Relaxed structures: P63/mmc MoSe2(0001) on P63/mmc WSe2(0001)

7 cells of MoSe2(0001) on 7 of WSe2(0001), with [5-1-40] along [5-4-10]; the film is strained by −0.3% and −0.3% in the plane and +0.5% along its normal. The learned potential PET-MAD placed the film on the substrate, for up to three pairs of terminations. DFT then relaxed up to 6 Å on each side of the interface, with the rest of the substrate held and the rest of the film rigid, and the same atoms of each slab alone.

The interface (28 Mo, 112 Se and 28 W atoms), relaxed in r2SCAN+rVV10:
168
Lattice="-1.6497 8.5719 0 -6.5986 -5.7146 0 0 0 64" pbc="T T F"
Se -6.592 -1.912 7.16
Se -3.293 -1.912 7.16
Se -4.942 0.946 7.16
Se -1.643 0.946 7.16
Se -6.592 3.803 7.16
Se -3.293 3.803 7.16
Se -1.643 6.66 7.16
W -6.595 -3.817 8.824
W -4.945 -0.959 8.824
W -1.646 -0.959 8.824
W -6.595 1.898 8.824
W -3.296 1.898 8.824
W -4.945 4.755 8.824
W -1.646 4.755 8.824
Se -6.595 -1.912 10.484
Se -3.296 -1.912 10.484
Se -4.945 0.945 10.484
Se -1.646 0.945 10.484
Se -6.595 3.803 10.484
Se -3.296 3.803 10.484
Se -1.646 6.66 10.484
Se -6.599 -3.81 13.8
Se -4.949 -0.952 13.8
Se -1.65 -0.952 13.8
Se -6.599 1.905 13.8
Se -3.299 1.905 13.8
Se -4.949 4.762 13.8
Se -1.65 4.762 13.8
W -6.599 -1.905 15.466
W -3.299 -1.905 15.466
W -4.949 0.952 15.466
W -1.65 0.952 15.466
W -6.599 3.81 15.466
W -3.299 3.81 15.466
W -1.65 6.667 15.466
Se -6.599 -3.81 17.133
Se -4.949 -0.952 17.133
Se -1.65 -0.952 17.133
Se -6.599 1.905 17.133
Se -3.299 1.905 17.133
Se -4.949 4.762 17.133
Se -1.65 4.762 17.133
Se -6.599 -1.905 20.342
Se -3.299 -1.905 20.342
Se -4.949 0.952 20.342
Se -1.65 0.952 20.342
Se -6.599 3.81 20.342
Se -3.299 3.81 20.342
Se -1.65 6.667 20.342
W -6.599 -3.81 22.008
W -4.949 -0.952 22.008
W -1.65 -0.952 22.008
W -6.599 1.905 22.008
W -3.299 1.905 22.008
W -4.949 4.762 22.008
W -1.65 4.762 22.008
Se -6.599 -1.905 23.674
Se -3.299 -1.905 23.674
Se -4.949 0.952 23.674
Se -1.65 0.952 23.674
Se -6.599 3.81 23.674
Se -3.299 3.81 23.674
Se -1.65 6.667 23.674
Se -6.609 -3.804 26.948
Se -4.963 -0.944 26.949
Se -1.662 -0.949 26.95
Se -3.31 1.913 26.948
Se -4.959 4.771 26.948
Se -6.613 1.913 26.95
Se -1.659 4.771 26.951
W -6.61 -1.902 28.616
W -3.316 -1.898 28.614
W -4.964 0.96 28.614
W -1.659 0.955 28.613
W -6.607 3.817 28.615
W -3.308 3.821 28.614
W -1.661 6.673 28.62
Se -6.607 -3.81 30.28
Se -4.967 -0.942 30.28
Se -1.67 -0.95 30.28
Se -6.61 1.92 30.284
Se -3.308 1.914 30.266
Se -4.958 4.773 30.283
Se -1.655 4.767 30.285
Se -6.981 -2.666 33.767
Se -3.903 -1.453 33.766
Se -0.841 -0.22 33.77
Se -6.505 0.583 33.766
Se -3.444 1.812 33.783
Se -6.039 3.851 33.762
Se -2.975 5.082 33.766
Mo -5.09 -2.947 35.422
Mo -2.023 -1.719 35.427
Mo -4.62 0.313 35.43
Mo -1.553 1.547 35.43
Mo -7.209 2.357 35.427
Mo -4.152 3.586 35.428
Mo -1.089 4.811 35.428
Se -6.974 -2.672 37.086
Se -3.91 -1.455 37.085
Se -0.846 -0.224 37.087
Se -6.505 0.588 37.088
Se -3.443 1.815 37.088
Se -6.036 3.856 37.085
Se -2.973 5.081 37.087
Se -5.094 -2.947 40.309
Se -2.031 -1.723 40.309
Se -4.623 0.318 40.309
Se -1.559 1.543 40.309
Se -7.215 2.359 40.309
Se -4.152 3.584 40.309
Se -1.088 4.808 40.309
Mo -6.98 -2.675 41.972
Mo -3.917 -1.45 41.972
Mo -0.853 -0.226 41.972
Mo -6.509 0.59 41.972
Mo -3.445 1.815 41.972
Mo -6.038 3.856 41.972
Mo -2.974 5.08 41.972
Se -5.094 -2.947 43.635
Se -2.031 -1.722 43.635
Se -4.623 0.319 43.635
Se -1.559 1.543 43.635
Se -7.215 2.36 43.635
Se -4.152 3.584 43.635
Se -1.088 4.809 43.635
Se -6.969 -2.67 46.896
Se -3.906 -1.446 46.896
Se -0.842 -0.221 46.896
Se -6.498 0.595 46.896
Se -3.434 1.82 46.896
Se -6.026 3.861 46.896
Se -2.963 5.085 46.896
Mo -5.083 -2.943 48.558
Mo -2.02 -1.718 48.558
Mo -4.612 0.323 48.558
Mo -1.548 1.547 48.558
Mo -7.204 2.364 48.558
Mo -4.141 3.588 48.558
Mo -1.077 4.813 48.558
Se -6.968 -2.671 50.221
Se -3.904 -1.447 50.221
Se -0.841 -0.222 50.221
Se -6.497 0.594 50.221
Se -3.433 1.819 50.221
Se -6.025 3.859 50.221
Se -2.962 5.084 50.221
Se -5.081 -2.945 53.515
Se -2.018 -1.72 53.515
Se -4.61 0.321 53.515
Se -1.546 1.545 53.515
Se -7.202 2.362 53.515
Se -4.139 3.586 53.515
Se -1.075 4.811 53.515
Mo -6.967 -2.672 55.167
Mo -3.903 -1.448 55.167
Mo -0.84 -0.223 55.167
Mo -6.496 0.593 55.167
Mo -3.432 1.818 55.167
Mo -6.024 3.859 55.167
Mo -2.961 5.083 55.167
Se -5.08 -2.943 56.825
Se -2.016 -1.719 56.825
Se -4.609 0.322 56.825
Se -1.545 1.547 56.825
Se -7.201 2.363 56.825
Se -4.137 3.588 56.825
Se -1.073 4.812 56.825

The strained slab of P63/mmc MoSe2(0001) alone (28 Mo and 56 Se atoms), relaxed in r2SCAN+rVV10:
84
Lattice="-1.6497 8.5719 0 -6.5986 -5.7146 0 0 0 38.4" pbc="T T F"
Se -6.971 -2.676 7.657
Se -3.907 -1.451 7.657
Se -0.844 -0.227 7.657
Se -6.5 0.59 7.657
Se -3.436 1.814 7.657
Se -6.028 3.855 7.657
Se -2.965 5.08 7.657
Mo -5.085 -2.947 9.316
Mo -2.021 -1.722 9.316
Mo -4.614 0.319 9.316
Mo -1.55 1.543 9.316
Mo -7.206 2.36 9.316
Mo -4.142 3.584 9.316
Mo -1.079 4.809 9.316
Se -6.971 -2.676 10.977
Se -3.907 -1.451 10.977
Se -0.843 -0.227 10.977
Se -6.499 0.59 10.977
Se -3.436 1.814 10.977
Se -6.028 3.855 10.977
Se -2.964 5.08 10.977
Se -5.088 -2.953 14.241
Se -2.024 -1.728 14.241
Se -4.616 0.313 14.241
Se -1.552 1.537 14.241
Se -7.208 2.354 14.241
Se -4.145 3.578 14.241
Se -1.081 4.803 14.241
Mo -6.973 -2.681 15.903
Mo -3.91 -1.456 15.903
Mo -0.846 -0.232 15.903
Mo -6.502 0.585 15.903
Mo -3.438 1.809 15.903
Mo -6.031 3.85 15.903
Mo -2.967 5.075 15.903
Se -5.088 -2.953 17.566
Se -2.024 -1.728 17.566
Se -4.616 0.313 17.566
Se -1.553 1.538 17.566
Se -7.209 2.354 17.566
Se -4.145 3.578 17.566
Se -1.081 4.803 17.566
Se -6.962 -2.676 20.828
Se -3.899 -1.452 20.828
Se -0.835 -0.227 20.828
Se -6.491 0.59 20.828
Se -3.427 1.814 20.828
Se -6.02 3.855 20.828
Se -2.956 5.079 20.828
Mo -5.076 -2.948 22.489
Mo -2.013 -1.724 22.489
Mo -4.605 0.317 22.489
Mo -1.541 1.542 22.489
Mo -7.197 2.358 22.489
Mo -4.134 3.583 22.489
Mo -1.07 4.807 22.489
Se -6.961 -2.677 24.153
Se -3.898 -1.453 24.153
Se -0.834 -0.228 24.153
Se -6.49 0.588 24.153
Se -3.426 1.813 24.153
Se -6.019 3.854 24.153
Se -2.955 5.078 24.153
Se -5.075 -2.95 27.446
Se -2.011 -1.726 27.446
Se -4.603 0.315 27.446
Se -1.54 1.54 27.446
Se -7.196 2.356 27.446
Se -4.132 3.581 27.446
Se -1.068 4.805 27.446
Mo -6.96 -2.678 29.099
Mo -3.897 -1.453 29.099
Mo -0.833 -0.229 29.099
Mo -6.489 0.588 29.099
Mo -3.425 1.812 29.099
Mo -6.017 3.853 29.099
Mo -2.954 5.078 29.099
Se -5.073 -2.949 30.757
Se -2.009 -1.724 30.757
Se -4.602 0.316 30.757
Se -1.538 1.541 30.757
Se -7.194 2.357 30.757
Se -4.13 3.582 30.757
Se -1.067 4.806 30.757
